Hexagonal Mo4GaSiC2 from first principles

This crystal was modelled from V4GaGeC2 (P-6m2; itself a constructed crystal) by replacing V by Mo, then replacing Ge by Si.

We optimised the atoms and lattice with plane-wave r2SCAN in VASP, keeping the symmetry. For comparison we relaxed it with PBEsol (VASP) and the machine-learned potential PET-MAD-S 1.6.

Computing times, on virtual CPUs of a shared Intel Xeon server
Method | k-points | One run
r2SCAN (VASP) | 14×14×3 | not given
r2SCAN (GPAW) | 14×14×3 | 2.3 min on 6 CPUs
PBEsol (VASP) | 14×14×3 | not given
r2SCAN-L (VASP) | 14×14×3 | not given
PET-MAD-S 1.6 | n/a | under 1 s on 1 CPU
One run is the wall time to compute the 8-atom cell from scratch, at fixed geometry with those k-points, plus any analysis of its bands, orbitals and charges, which differs between methods.

The formation energy's elemental references include diamond-cubic C. The density of states is a broadened average over interpolated bands, and can be 20% or more from the value at the Fermi level itself.

The crystal is hexagonal (P-6m2). Its primitive cell in extended XYZ format, in Å:
8
Lattice="0 2.6794 1.5469 0 -2.6794 1.5469 12.6284 0 0" pbc="T T T"
C 3.238 0.893 1.547
C 9.39 0.893 1.547
Mo 4.435 0 0
Mo 8.194 0 0
Mo 2.133 -0.893 1.547
Mo 10.495 -0.893 1.547
Ga 0 0 0
Si 6.314 -0.893 1.547

Method | Formation energy (eV/atom) | Volume per atom (Å³) | Bulk modulus (GPa) | Density of states at E_F (states/eV per atom)
r2SCAN | −0.150 | 13.09 | n/a | 0.51
PBEsol | −0.209 | 12.84 | n/a | 0.52
PET-MAD-S 1.6 | −0.145 | 13.07 | 190 | n/a

It has no band gap in r2SCAN, and the states at the Fermi level are mainly Mo d.

At 0 K, PET-MAD-S 1.6 finds it unstable, with imaginary vibration in a supercell of 32 atoms (down to 29i cm⁻¹).